Relaxed structures: F-43m BeTe(100) on Pbca ZnAs(010)

8 cells of BeTe(100) on 3 of ZnAs(010), with [010] along [100]; the film is strained by +0.3% and +0.1% in the plane and −0.1% along its normal. The learned potential PET-MAD placed the film on the substrate, for up to three pairs of terminations. DFT then relaxed up to 6 Å on each side of the interface, with the rest of the substrate held and the rest of the film rigid, and the same atoms of each slab alone.

The interface (84 As, 56 Be, 56 Te and 84 Zn atoms), relaxed in r2SCAN+rVV10:
280
Lattice="5.6609 0 0 0 22.5921 0 0 0 56" pbc="T T F"
As 2.031 0.744 6.602
As 4.864 3.019 6.602
As 2.031 8.275 6.602
As 4.864 10.55 6.602
As 2.031 15.806 6.602
As 4.864 18.08 6.602
Zn 3.239 4.708 7.29
Zn 0.407 6.588 7.284
Zn 3.239 12.239 7.29
Zn 0.407 14.118 7.284
Zn 3.239 19.769 7.29
Zn 0.407 21.649 7.284
As 0.787 4.324 7.945
As 3.617 6.973 7.944
As 0.787 11.855 7.945
As 3.617 14.503 7.944
As 0.787 19.385 7.945
As 3.617 22.034 7.944
Zn 5.599 1.324 8.237
Zn 2.772 2.435 8.237
Zn 5.599 8.854 8.237
Zn 2.772 9.966 8.237
Zn 5.599 16.385 8.237
Zn 2.772 17.496 8.237
Zn 5.476 4.753 10.169
Zn 2.648 6.544 10.171
Zn 5.476 12.284 10.169
Zn 2.648 14.075 10.171
Zn 5.476 19.815 10.169
Zn 2.648 21.605 10.171
As 0.792 0.77 10.478
As 3.623 2.996 10.479
As 0.792 8.3 10.478
As 3.623 10.527 10.479
As 0.792 15.831 10.478
As 3.623 18.057 10.479
As 2.053 4.53 11.521
As 4.884 6.766 11.521
As 2.053 12.061 11.521
As 4.884 14.297 11.521
As 2.053 19.591 11.521
As 4.884 21.828 11.521
Zn 3.051 1.005 11.824
Zn 0.22 2.761 11.824
Zn 3.051 8.535 11.824
Zn 0.22 10.291 11.824
Zn 3.051 16.066 11.824
Zn 0.22 17.822 11.824
Zn 3.051 4.77 13.759
Zn 0.22 6.526 13.759
Zn 3.051 12.301 13.759
Zn 0.22 14.057 13.759
Zn 3.051 19.831 13.759
Zn 0.22 21.587 13.759
As 2.053 0.765 14.061
As 4.884 3.001 14.061
As 2.053 8.295 14.061
As 4.884 10.531 14.061
As 2.053 15.826 14.061
As 4.884 18.062 14.061
As 0.777 4.53 15.129
As 3.608 6.766 15.129
As 0.777 12.061 15.129
As 3.608 14.297 15.129
As 0.777 19.591 15.129
As 3.608 21.828 15.129
Zn 5.441 1.005 15.431
Zn 2.61 2.761 15.431
Zn 5.441 8.535 15.431
Zn 2.61 10.291 15.431
Zn 5.441 16.066 15.431
Zn 2.61 17.822 15.431
Zn 5.441 4.77 17.366
Zn 2.61 6.526 17.366
Zn 5.441 12.301 17.366
Zn 2.61 14.057 17.366
Zn 5.441 19.831 17.366
Zn 2.61 21.587 17.366
As 0.777 0.765 17.668
As 3.608 3.001 17.668
As 0.777 8.295 17.668
As 3.608 10.531 17.668
As 0.777 15.826 17.668
As 3.608 18.062 17.668
As 2.053 4.53 18.736
As 4.884 6.766 18.736
As 2.053 12.061 18.736
As 4.884 14.297 18.736
As 2.053 19.591 18.736
As 4.884 21.828 18.736
Zn 3.051 1.005 19.038
Zn 0.22 2.761 19.038
Zn 3.051 8.535 19.038
Zn 0.22 10.291 19.038
Zn 3.051 16.066 19.038
Zn 0.22 17.822 19.038
Zn 3.051 4.77 20.974
Zn 0.22 6.526 20.974
Zn 3.051 12.301 20.974
Zn 0.22 14.057 20.974
Zn 3.051 19.831 20.974
Zn 0.22 21.587 20.974
As 2.053 0.765 21.276
As 4.884 3.001 21.276
As 2.053 8.295 21.276
As 4.884 10.531 21.276
As 2.053 15.826 21.276
As 4.884 18.062 21.276
As 0.777 4.53 22.344
As 3.608 6.766 22.344
As 0.777 12.061 22.344
As 3.608 14.297 22.344
As 0.777 19.591 22.344
As 3.608 21.828 22.344
Zn 5.441 1.005 22.646
Zn 2.61 2.761 22.646
Zn 5.441 8.535 22.646
Zn 2.61 10.291 22.646
Zn 5.441 16.066 22.646
Zn 2.61 17.822 22.646
Zn 5.441 4.77 24.581
Zn 2.61 6.526 24.581
Zn 5.441 12.301 24.581
Zn 2.61 14.057 24.581
Zn 5.441 19.831 24.581
Zn 2.61 21.587 24.581
As 0.777 0.765 24.883
As 3.608 3.001 24.883
As 0.777 8.295 24.883
As 3.608 10.531 24.883
As 0.777 15.826 24.883
As 3.608 18.062 24.883
As 2.038 12.059 25.877
As 4.868 21.833 25.879
As 2.058 4.538 25.979
As 4.875 6.766 25.989
As 4.889 14.294 25.985
As 2.066 19.577 25.976
Zn 3.045 0.994 26.166
Zn 0.217 10.307 26.188
Zn 0.212 2.761 26.283
Zn 3.043 8.561 26.268
Zn 3.053 16.036 26.29
Zn 0.197 17.793 26.338
Zn 2.827 12.365 28.133
Zn 3.217 20.025 28.122
Zn 3.004 5.015 28.246
Zn 0.233 6.435 28.229
Zn 5.634 21.726 28.163
As 1.942 0.729 28.315
As 4.808 10.64 28.344
Zn 0.107 14.096 28.333
As 4.881 3.118 28.537
As 2.005 8.27 28.532
As 2.015 15.697 28.526
As 4.951 18.201 28.732
Zn 2.521 2.799 29.285
Zn 2.401 17.894 29.334
Zn 5.286 8.583 29.459
As 0.743 11.99 29.535
As 0.942 19.884 29.531
As 3.587 14.201 29.617
As 3.512 21.978 29.581
As 0.786 4.511 29.775
As 3.558 6.878 29.83
Zn 2.592 10.389 29.751
Zn 5.288 1.067 29.882
Zn 4.705 16.734 30.729
Be 2.433 8.024 31.466
Be 2.335 14.045 31.508
Be 1.483 3.47 31.646
Be 1.625 19.856 31.624
Te 3.432 10.032 32.328
Te 0.482 1.461 32.381
Te 0.524 7.081 32.437
Te 3.444 4.376 32.474
Te 0.551 12.892 32.597
Te 3.354 21.094 32.646
Te 0.442 18.21 32.715
Te 3.378 15.708 32.766
Be 4.683 2.873 33.906
Be 1.965 5.723 33.918
Be 4.892 8.551 33.864
Be 1.953 11.399 33.885
Be 1.951 22.583 33.921
Be 4.896 14.233 34.082
Be 4.694 19.745 34.087
Be 1.931 17.025 34.174
Te 3.322 1.457 35.333
Te 0.515 4.288 35.32
Te 3.397 7.159 35.308
Te 0.562 9.975 35.32
Te 3.406 12.757 35.354
Te 0.494 21.243 35.364
Te 0.556 15.598 35.519
Te 3.343 18.409 35.52
Be 1.962 8.54 36.749
Be 4.759 0.073 36.771
Be 1.935 2.899 36.76
Be 4.78 5.721 36.751
Be 4.801 11.354 36.77
Be 1.99 14.142 36.807
Be 1.92 19.871 36.813
Be 4.782 17.007 36.856
Te 0.534 1.481 38.188
Te 3.364 4.305 38.188
Te 0.534 7.129 38.188
Te 3.364 9.953 38.188
Te 0.534 12.777 38.188
Te 3.364 15.601 38.188
Te 0.534 18.425 38.188
Te 3.364 21.249 38.188
Be 1.949 0.069 39.598
Be 4.779 2.893 39.598
Be 1.949 5.717 39.598
Be 4.779 8.541 39.598
Be 1.949 11.365 39.598
Be 4.779 14.189 39.598
Be 1.949 17.013 39.598
Be 4.779 19.837 39.598
Te 3.364 1.481 41.008
Te 0.534 4.305 41.008
Te 3.364 7.129 41.008
Te 0.534 9.953 41.008
Te 3.364 12.777 41.008
Te 0.534 15.601 41.008
Te 3.364 18.425 41.008
Te 0.534 21.249 41.008
Be 4.779 0.069 42.417
Be 1.949 2.893 42.417
Be 4.779 5.717 42.417
Be 1.949 8.541 42.417
Be 4.779 11.365 42.417
Be 1.949 14.189 42.417
Be 4.779 17.013 42.417
Be 1.949 19.837 42.417
Te 0.534 1.481 43.827
Te 3.364 4.305 43.827
Te 0.534 7.129 43.827
Te 3.364 9.953 43.827
Te 0.534 12.777 43.827
Te 3.364 15.601 43.827
Te 0.534 18.425 43.827
Te 3.364 21.249 43.827
Be 1.949 0.069 45.237
Be 4.779 2.893 45.237
Be 1.949 5.717 45.237
Be 4.779 8.541 45.237
Be 1.949 11.365 45.237
Be 4.779 14.189 45.237
Be 1.949 17.013 45.237
Be 4.779 19.837 45.237
Te 3.356 1.471 46.642
Te 0.544 4.315 46.636
Te 3.356 7.119 46.642
Te 0.544 9.963 46.636
Te 3.356 12.767 46.642
Te 0.544 15.611 46.636
Te 3.356 18.415 46.642
Te 0.544 21.259 46.636
Be 4.781 0.066 48.092
Be 1.944 2.896 48.089
Be 4.781 5.714 48.092
Be 1.944 8.544 48.089
Be 4.781 11.362 48.092
Be 1.944 14.192 48.089
Be 4.781 17.01 48.092
Be 1.944 19.84 48.089
Be 1.966 0.095 49.274
Be 1.966 5.743 49.274
Be 1.966 11.391 49.274
Be 1.966 17.04 49.274
Te 0.389 1.626 49.55
Te 0.389 7.274 49.55
Te 0.389 12.922 49.55
Te 0.389 18.57 49.55
Te 3.497 4.167 49.55
Te 3.497 9.815 49.55
Te 3.497 15.463 49.55
Te 3.497 21.111 49.55

The strained slab of F-43m BeTe(100) alone (56 Be and 56 Te atoms), relaxed in r2SCAN+rVV10:
112
Lattice="5.6609 0 0 0 22.5921 0 0 0 30.24" pbc="T T F"
Be 1.93 2.88 6.488
Be 1.93 14.173 6.533
Te 0.386 1.296 6.581
Te 3.506 4.435 6.588
Te 0.458 7.029 6.578
Te 3.459 9.999 6.573
Te 0.386 12.589 6.584
Te 3.508 15.727 6.589
Te 0.46 18.321 6.58
Te 3.461 21.296 6.573
Be 2.259 8.215 7.26
Be 2.26 19.511 7.254
Be 1.969 0.02 8.046
Be 1.887 5.671 8.036
Be 4.833 8.569 8.023
Be 1.968 11.313 8.049
Be 1.892 16.966 8.039
Be 4.835 19.865 8.023
Be 4.771 2.857 8.054
Be 4.773 14.151 8.058
Te 3.346 1.466 9.488
Te 0.525 4.265 9.497
Te 3.336 7.135 9.485
Te 0.529 9.949 9.516
Te 3.346 12.76 9.491
Te 0.526 15.562 9.499
Te 3.337 18.432 9.487
Te 0.53 21.246 9.514
Be 4.756 0.067 10.897
Be 1.94 2.866 10.897
Be 4.797 5.667 10.903
Be 1.922 8.543 10.912
Be 4.757 11.361 10.899
Be 1.941 14.162 10.898
Be 4.796 16.964 10.903
Be 1.922 19.84 10.912
Te 0.517 1.468 12.305
Te 3.347 4.292 12.305
Te 0.517 7.116 12.305
Te 3.347 9.94 12.305
Te 0.517 12.764 12.305
Te 3.347 15.588 12.305
Te 0.517 18.412 12.305
Te 3.347 21.236 12.305
Be 1.932 0.056 13.715
Be 4.762 2.88 13.715
Be 1.932 5.704 13.715
Be 4.762 8.528 13.715
Be 1.932 11.352 13.715
Be 4.762 14.176 13.715
Be 1.932 17 13.715
Be 4.762 19.824 13.715
Te 3.347 1.468 15.125
Te 0.517 4.292 15.125
Te 3.347 7.116 15.125
Te 0.517 9.94 15.125
Te 3.347 12.764 15.125
Te 0.517 15.588 15.125
Te 3.347 18.412 15.125
Te 0.517 21.236 15.125
Be 4.762 0.056 16.534
Be 1.932 2.88 16.534
Be 4.762 5.704 16.534
Be 1.932 8.528 16.534
Be 4.762 11.352 16.534
Be 1.932 14.176 16.534
Be 4.762 17 16.534
Be 1.932 19.824 16.534
Te 0.517 1.468 17.944
Te 3.347 4.292 17.944
Te 0.517 7.116 17.944
Te 3.347 9.94 17.944
Te 0.517 12.764 17.944
Te 3.347 15.588 17.944
Te 0.517 18.412 17.944
Te 3.347 21.236 17.944
Be 1.932 0.056 19.354
Be 4.762 2.88 19.354
Be 1.932 5.704 19.354
Be 4.762 8.528 19.354
Be 1.932 11.352 19.354
Be 4.762 14.176 19.354
Be 1.932 17 19.354
Be 4.762 19.824 19.354
Te 3.339 1.458 20.759
Te 0.527 4.302 20.753
Te 3.339 7.106 20.759
Te 0.527 9.95 20.753
Te 3.339 12.754 20.759
Te 0.527 15.598 20.753
Te 3.339 18.402 20.759
Te 0.527 21.246 20.753
Be 4.764 0.053 22.209
Be 1.927 2.883 22.206
Be 4.764 5.701 22.209
Be 1.927 8.531 22.206
Be 4.764 11.349 22.209
Be 1.927 14.179 22.206
Be 4.764 16.997 22.209
Be 1.927 19.827 22.206
Be 1.948 0.082 23.391
Be 1.948 5.73 23.391
Be 1.948 11.378 23.391
Be 1.948 17.026 23.391
Te 0.372 1.613 23.667
Te 3.48 4.154 23.667
Te 0.372 7.261 23.667
Te 3.48 9.802 23.667
Te 0.372 12.909 23.667
Te 3.48 15.45 23.667
Te 0.372 18.557 23.667
Te 3.48 21.098 23.667

The interface (84 As, 56 Be, 56 Te and 84 Zn atoms), relaxed in r2SCAN+rVV10:
280
Lattice="5.6609 0 0 0 22.5921 0 0 0 60.48" pbc="T T F"
As 2.031 0.744 7.465
As 4.864 3.019 7.465
As 2.031 8.275 7.465
As 4.864 10.55 7.465
As 2.031 15.806 7.465
As 4.864 18.08 7.465
Zn 0.407 6.588 8.147
Zn 0.407 14.118 8.147
Zn 0.407 21.649 8.147
Zn 3.239 4.708 8.153
Zn 3.239 12.239 8.153
Zn 3.239 19.769 8.153
As 0.787 4.324 8.808
As 3.617 6.973 8.807
As 0.787 11.855 8.808
As 3.617 14.503 8.807
As 0.787 19.385 8.808
As 3.617 22.034 8.807
Zn 5.599 1.324 9.1
Zn 2.772 2.435 9.1
Zn 5.599 8.854 9.1
Zn 2.772 9.966 9.1
Zn 5.599 16.385 9.1
Zn 2.772 17.496 9.1
Zn 5.476 4.753 11.032
Zn 2.648 6.544 11.034
Zn 5.476 12.284 11.032
Zn 2.648 14.075 11.034
Zn 5.476 19.815 11.032
Zn 2.648 21.605 11.034
As 0.792 0.77 11.341
As 3.623 2.996 11.342
As 0.792 8.3 11.341
As 3.623 10.527 11.342
As 0.792 15.831 11.341
As 3.623 18.057 11.342
As 2.053 4.53 12.384
As 4.884 6.766 12.384
As 2.053 12.061 12.384
As 4.884 14.297 12.384
As 2.053 19.591 12.384
As 4.884 21.828 12.384
Zn 3.051 1.005 12.686
Zn 0.22 2.761 12.686
Zn 3.051 8.535 12.686
Zn 0.22 10.291 12.686
Zn 3.051 16.066 12.686
Zn 0.22 17.822 12.686
Zn 3.051 4.77 14.621
Zn 0.22 6.526 14.621
Zn 3.051 12.301 14.621
Zn 0.22 14.057 14.621
Zn 3.051 19.831 14.621
Zn 0.22 21.587 14.621
As 2.053 0.765 14.924
As 4.884 3.001 14.924
As 2.053 8.295 14.924
As 4.884 10.531 14.924
As 2.053 15.826 14.924
As 4.884 18.062 14.924
As 0.777 4.53 15.992
As 3.608 6.766 15.992
As 0.777 12.061 15.992
As 3.608 14.297 15.992
As 0.777 19.591 15.992
As 3.608 21.828 15.992
Zn 5.441 1.005 16.294
Zn 2.61 2.761 16.294
Zn 5.441 8.535 16.294
Zn 2.61 10.291 16.294
Zn 5.441 16.066 16.294
Zn 2.61 17.822 16.294
Zn 5.441 4.77 18.229
Zn 2.61 6.526 18.229
Zn 5.441 12.301 18.229
Zn 2.61 14.057 18.229
Zn 5.441 19.831 18.229
Zn 2.61 21.587 18.229
As 0.777 0.765 18.531
As 3.608 3.001 18.531
As 0.777 8.295 18.531
As 3.608 10.531 18.531
As 0.777 15.826 18.531
As 3.608 18.062 18.531
As 2.053 4.53 19.599
As 4.884 6.766 19.599
As 2.053 12.061 19.599
As 4.884 14.297 19.599
As 2.053 19.591 19.599
As 4.884 21.828 19.599
Zn 3.051 1.005 19.901
Zn 0.22 2.761 19.901
Zn 3.051 8.535 19.901
Zn 0.22 10.291 19.901
Zn 3.051 16.066 19.901
Zn 0.22 17.822 19.901
Zn 3.051 4.77 21.836
Zn 0.22 6.526 21.836
Zn 3.051 12.301 21.836
Zn 0.22 14.057 21.836
Zn 3.051 19.831 21.836
Zn 0.22 21.587 21.836
As 2.053 0.765 22.138
As 4.884 3.001 22.138
As 2.053 8.295 22.138
As 4.884 10.531 22.138
As 2.053 15.826 22.138
As 4.884 18.062 22.138
As 0.777 4.53 23.206
As 3.608 6.766 23.206
As 0.777 12.061 23.206
As 3.608 14.297 23.206
As 0.777 19.591 23.206
As 3.608 21.828 23.206
Zn 5.441 1.005 23.509
Zn 2.61 2.761 23.509
Zn 5.441 8.535 23.509
Zn 2.61 10.291 23.509
Zn 5.441 16.066 23.509
Zn 2.61 17.822 23.509
Zn 5.441 4.77 25.444
Zn 2.61 6.526 25.444
Zn 5.441 12.301 25.444
Zn 2.61 14.057 25.444
Zn 5.441 19.831 25.444
Zn 2.61 21.587 25.444
As 0.777 0.765 25.746
As 3.608 3.001 25.746
As 0.777 8.295 25.746
As 3.608 10.531 25.746
As 0.777 15.826 25.746
As 3.608 18.062 25.746
As 2.044 4.526 26.799
As 4.864 6.772 26.78
As 2.042 12.064 26.796
As 4.873 14.292 26.796
As 2.07 19.604 26.801
As 4.869 21.836 26.796
Zn 3.006 0.997 27.132
Zn 3.015 8.517 27.123
Zn 0.186 10.283 27.122
Zn 3.027 16.046 27.105
Zn 0.213 17.837 27.074
Zn 0.174 2.766 27.152
Zn 2.902 5.096 29.035
Zn 0.039 6.348 29.031
Zn 3.115 20.172 28.986
Zn 2.768 12.671 29.078
Zn 5.546 13.629 29.077
Zn 0.038 21.563 29.091
As 4.931 18.19 29.305
As 2.049 0.625 29.416
As 4.881 3.161 29.409
As 2.046 8.101 29.374
As 4.92 10.546 29.38
As 2.067 15.655 29.353
Zn 2.531 10.356 30.005
Zn 2.542 17.901 29.983
Zn 2.443 2.884 30.122
Zn 5.377 15.958 30.104
As 0.889 19.632 30.394
Zn 5.34 1.07 30.537
Zn 5.41 8.435 30.488
As 0.787 4.628 30.597
As 3.624 6.765 30.683
As 0.801 11.964 30.651
As 3.64 14.341 30.71
As 3.635 21.868 30.727
Te 0.881 8.629 33.138
Te 0.715 2.232 33.174
Te 0.716 14.173 33.337
Te 0.565 19.438 33.335
Be 5.311 3.464 34.83
Be 1.715 7.195 34.77
Be 5.243 9.385 34.902
Be 1.763 1.298 34.995
Be 1.667 12.944 34.995
Be 5.219 15.032 35.093
Be 1.559 18.606 35.195
Be 5.356 20.408 35.185
Te 0.657 5.372 36.029
Te 3.485 8.22 36.117
Te 3.504 2.525 36.161
Te 0.629 11.106 36.221
Te 3.467 13.895 36.281
Te 3.456 19.52 36.337
Te 0.664 22.283 36.339
Te 0.623 16.731 36.364
Be 2.098 4.008 37.565
Be 4.89 6.772 37.56
Be 2.082 9.658 37.605
Be 4.894 1.147 37.67
Be 4.861 12.459 37.689
Be 2.062 15.31 37.711
Be 4.849 18.105 37.741
Be 2.102 20.936 37.747
Te 0.667 2.608 39.022
Te 3.484 5.402 39.015
Te 0.649 8.209 38.994
Te 3.468 11.03 39.063
Te 0.642 13.862 39.079
Te 3.465 16.687 39.118
Te 0.644 19.528 39.107
Te 3.495 22.368 39.104
Be 2.064 1.166 40.469
Be 4.894 3.99 40.469
Be 2.064 6.814 40.469
Be 4.894 9.638 40.469
Be 2.064 12.462 40.469
Be 4.894 15.286 40.469
Be 2.064 18.11 40.469
Be 4.894 20.934 40.469
Te 3.479 2.578 41.879
Te 0.649 5.402 41.879
Te 3.479 8.226 41.879
Te 0.649 11.05 41.879
Te 3.479 13.874 41.879
Te 0.649 16.698 41.879
Te 3.479 19.522 41.879
Te 0.649 22.346 41.879
Be 4.894 1.166 43.289
Be 2.064 3.99 43.289
Be 4.894 6.814 43.289
Be 2.064 9.638 43.289
Be 4.894 12.462 43.289
Be 2.064 15.286 43.289
Be 4.894 18.11 43.289
Be 2.064 20.934 43.289
Te 0.649 2.578 44.699
Te 3.479 5.402 44.699
Te 0.649 8.226 44.699
Te 3.479 11.05 44.699
Te 0.649 13.874 44.699
Te 3.479 16.698 44.699
Te 0.649 19.522 44.699
Te 3.479 22.346 44.699
Be 2.064 1.166 46.108
Be 4.894 3.99 46.108
Be 2.064 6.814 46.108
Be 4.894 9.638 46.108
Be 2.064 12.462 46.108
Be 4.894 15.286 46.108
Be 2.064 18.11 46.108
Be 4.894 20.934 46.108
Te 3.479 2.578 47.518
Te 0.649 5.402 47.518
Te 3.479 8.226 47.518
Te 0.649 11.05 47.518
Te 3.479 13.874 47.518
Te 0.649 16.698 47.518
Te 3.479 19.522 47.518
Te 0.649 22.346 47.518
Be 4.87 1.187 48.922
Be 2.084 3.97 48.922
Be 4.87 6.835 48.922
Be 2.084 9.618 48.922
Be 4.87 12.483 48.922
Be 2.084 15.266 48.922
Be 4.87 18.131 48.922
Be 2.084 20.914 48.922
Te 0.647 2.577 50.342
Te 3.478 5.402 50.347
Te 0.647 8.225 50.342
Te 3.478 11.05 50.347
Te 0.647 13.873 50.342
Te 3.478 16.698 50.347
Te 0.647 19.521 50.342
Te 3.478 22.346 50.347
Be 1.668 0.775 51.591
Be 5.281 4.376 51.589
Be 1.668 6.423 51.591
Be 5.281 10.024 51.589
Be 1.668 12.071 51.591
Be 5.281 15.672 51.589
Be 1.668 17.719 51.591
Be 5.281 21.32 51.589
Te 0.635 5.408 53.347
Te 0.635 11.056 53.347
Te 0.635 16.704 53.347
Te 0.635 22.352 53.347

The strained slab of F-43m BeTe(100) alone (56 Be and 56 Te atoms), relaxed in r2SCAN+rVV10:
112
Lattice="5.6609 0 0 0 22.5921 0 0 0 33.6" pbc="T T F"
Te 0.635 2.6 6.732
Te 0.634 8.248 6.732
Te 0.633 13.895 6.733
Te 0.634 19.543 6.734
Be 1.671 1.567 8.475
Be 5.26 3.634 8.474
Be 1.67 7.215 8.474
Be 5.259 9.281 8.474
Be 1.669 12.862 8.476
Be 5.259 14.929 8.475
Be 1.67 18.51 8.476
Be 5.26 20.578 8.475
Te 3.465 2.601 9.739
Te 0.634 5.425 9.742
Te 3.465 8.248 9.739
Te 0.633 11.071 9.742
Te 3.464 13.896 9.74
Te 0.633 16.719 9.743
Te 3.465 19.544 9.74
Te 0.635 22.369 9.742
Be 4.861 1.17 11.17
Be 2.067 4.03 11.17
Be 4.861 6.818 11.17
Be 2.067 9.678 11.171
Be 4.861 12.465 11.17
Be 2.067 15.325 11.171
Be 4.861 18.114 11.171
Be 2.068 20.974 11.171
Te 0.633 2.6 12.56
Te 3.463 5.424 12.581
Te 0.633 8.248 12.56
Te 3.463 11.072 12.581
Te 0.632 13.896 12.56
Te 3.463 16.72 12.581
Te 0.633 19.544 12.56
Te 3.464 22.369 12.581
Be 2.047 1.187 13.974
Be 4.878 4.011 13.974
Be 2.047 6.835 13.974
Be 4.878 9.659 13.974
Be 2.047 12.483 13.974
Be 4.878 15.307 13.974
Be 2.047 18.131 13.974
Be 4.878 20.955 13.974
Te 3.463 2.599 15.384
Te 0.632 5.423 15.384
Te 3.463 8.247 15.384
Te 0.632 11.071 15.384
Te 3.463 13.895 15.384
Te 0.632 16.719 15.384
Te 3.463 19.543 15.384
Te 0.632 22.367 15.384
Be 4.878 1.187 16.794
Be 2.047 4.011 16.794
Be 4.878 6.835 16.794
Be 2.047 9.659 16.794
Be 4.878 12.483 16.794
Be 2.047 15.307 16.794
Be 4.878 18.131 16.794
Be 2.047 20.955 16.794
Te 0.632 2.599 18.203
Te 3.463 5.423 18.203
Te 0.632 8.247 18.203
Te 3.463 11.071 18.203
Te 0.632 13.895 18.203
Te 3.463 16.719 18.203
Te 0.632 19.543 18.203
Te 3.463 22.367 18.203
Be 2.047 1.187 19.613
Be 4.878 4.011 19.613
Be 2.047 6.835 19.613
Be 4.878 9.659 19.613
Be 2.047 12.483 19.613
Be 4.878 15.307 19.613
Be 2.047 18.131 19.613
Be 4.878 20.955 19.613
Te 3.463 2.599 21.023
Te 0.632 5.423 21.023
Te 3.463 8.247 21.023
Te 0.632 11.071 21.023
Te 3.463 13.895 21.023
Te 0.632 16.719 21.023
Te 3.463 19.543 21.023
Te 0.632 22.367 21.023
Be 4.854 1.208 22.427
Be 2.067 3.991 22.427
Be 4.854 6.856 22.427
Be 2.067 9.639 22.427
Be 4.854 12.504 22.427
Be 2.067 15.287 22.427
Be 4.854 18.152 22.427
Be 2.067 20.935 22.427
Te 0.631 2.598 23.846
Te 0.631 8.246 23.846
Te 0.631 13.894 23.846
Te 0.631 19.542 23.846
Te 3.461 5.423 23.852
Te 3.461 11.072 23.852
Te 3.461 16.72 23.852
Te 3.461 22.367 23.852
Be 1.652 0.796 25.096
Be 5.264 4.397 25.094
Be 1.652 6.444 25.096
Be 5.264 10.045 25.094
Be 1.652 12.092 25.096
Be 5.264 15.693 25.094
Be 1.652 17.74 25.096
Be 5.264 21.341 25.094
Te 0.618 5.429 26.852
Te 0.618 11.077 26.852
Te 0.618 16.725 26.852
Te 0.618 22.373 26.852
